Relaxed structures from a DFT study of the reaction N2H4* → 2 NH2* on Rh(111) precovered with 7.9 NH per nm²

They can include metastable forms and reference structures, such as a clean host or a free molecule. Learned potentials proposed many of the starting structures, and made any amorphous part.

A slab (H8N8Rh64), relaxed in rev-vdW-DF2 with the first 32 atoms held:
80
Lattice="10.7803 0 0 -5.3901 9.336 0 0 0 22.5" pbc="T T F"
Rh 0 1.556 6
Rh 2.695 1.556 6
Rh 5.39 1.556 6
Rh 8.085 1.556 6
Rh -1.347 3.89 6
Rh 1.347 3.89 6
Rh 4.043 3.89 6
Rh 6.738 3.89 6
Rh -2.695 6.224 6
Rh 0 6.224 6
Rh 2.695 6.224 6
Rh 5.39 6.224 6
Rh -4.043 8.558 6
Rh -1.348 8.558 6
Rh 1.348 8.558 6
Rh 4.043 8.558 6
Rh 1.347 0.778 8.2
Rh 4.043 0.778 8.2
Rh 6.738 0.778 8.2
Rh 9.433 0.778 8.2
Rh 0 3.112 8.2
Rh 2.695 3.112 8.2
Rh 5.39 3.112 8.2
Rh 8.085 3.112 8.2
Rh -1.347 5.446 8.2
Rh 1.347 5.446 8.2
Rh 4.043 5.446 8.2
Rh 6.738 5.446 8.2
Rh -2.695 7.78 8.2
Rh 0 7.78 8.2
Rh 2.695 7.78 8.2
Rh 5.39 7.78 8.2
Rh 5.386 4.664 10.342
Rh 0.004 0.003 10.388
Rh 2.704 0.01 10.373
Rh 5.388 -0.001 10.412
Rh 8.085 0.007 10.361
Rh 1.339 2.33 10.387
Rh 4.037 2.324 10.365
Rh 6.737 2.325 10.375
Rh 9.431 2.331 10.368
Rh -2.698 4.672 10.372
Rh -0.005 4.662 10.351
Rh 2.698 4.671 10.362
Rh -4.035 7.014 10.395
Rh -1.336 7.008 10.373
Rh 1.336 7.01 10.409
Rh 4.036 7.004 10.358
Rh 1.356 3.905 12.532
Rh 6.69 3.956 12.502
Rh 5.396 6.187 12.537
Rh -0.06 1.558 12.645
Rh 4.085 3.917 12.564
Rh -1.343 8.526 12.619
Rh 4.061 8.505 12.562
Rh 2.684 1.611 12.701
Rh 5.324 1.569 12.688
Rh 8.033 1.575 12.684
Rh -1.399 3.848 12.657
Rh -2.747 6.211 12.689
Rh 2.752 6.182 12.721
Rh -4.095 8.562 12.711
Rh 0.02 6.213 12.765
Rh 1.329 8.543 12.755
N 1.293 0.837 13.879
N 6.669 0.826 13.908
N 9.4 2.32 13.901
N 4.027 2.468 13.893
N 1.41 5.313 13.878
N -1.412 5.38 13.879
N -2.693 7.794 13.858
N 2.811 7.781 13.874
H 1.265 0.83 14.907
H 6.675 0.858 14.936
H 9.409 2.337 14.93
H 4.037 2.507 14.921
H 1.404 5.284 14.905
H -1.444 5.364 14.907
H -2.662 7.776 14.884
H 2.846 7.789 14.901
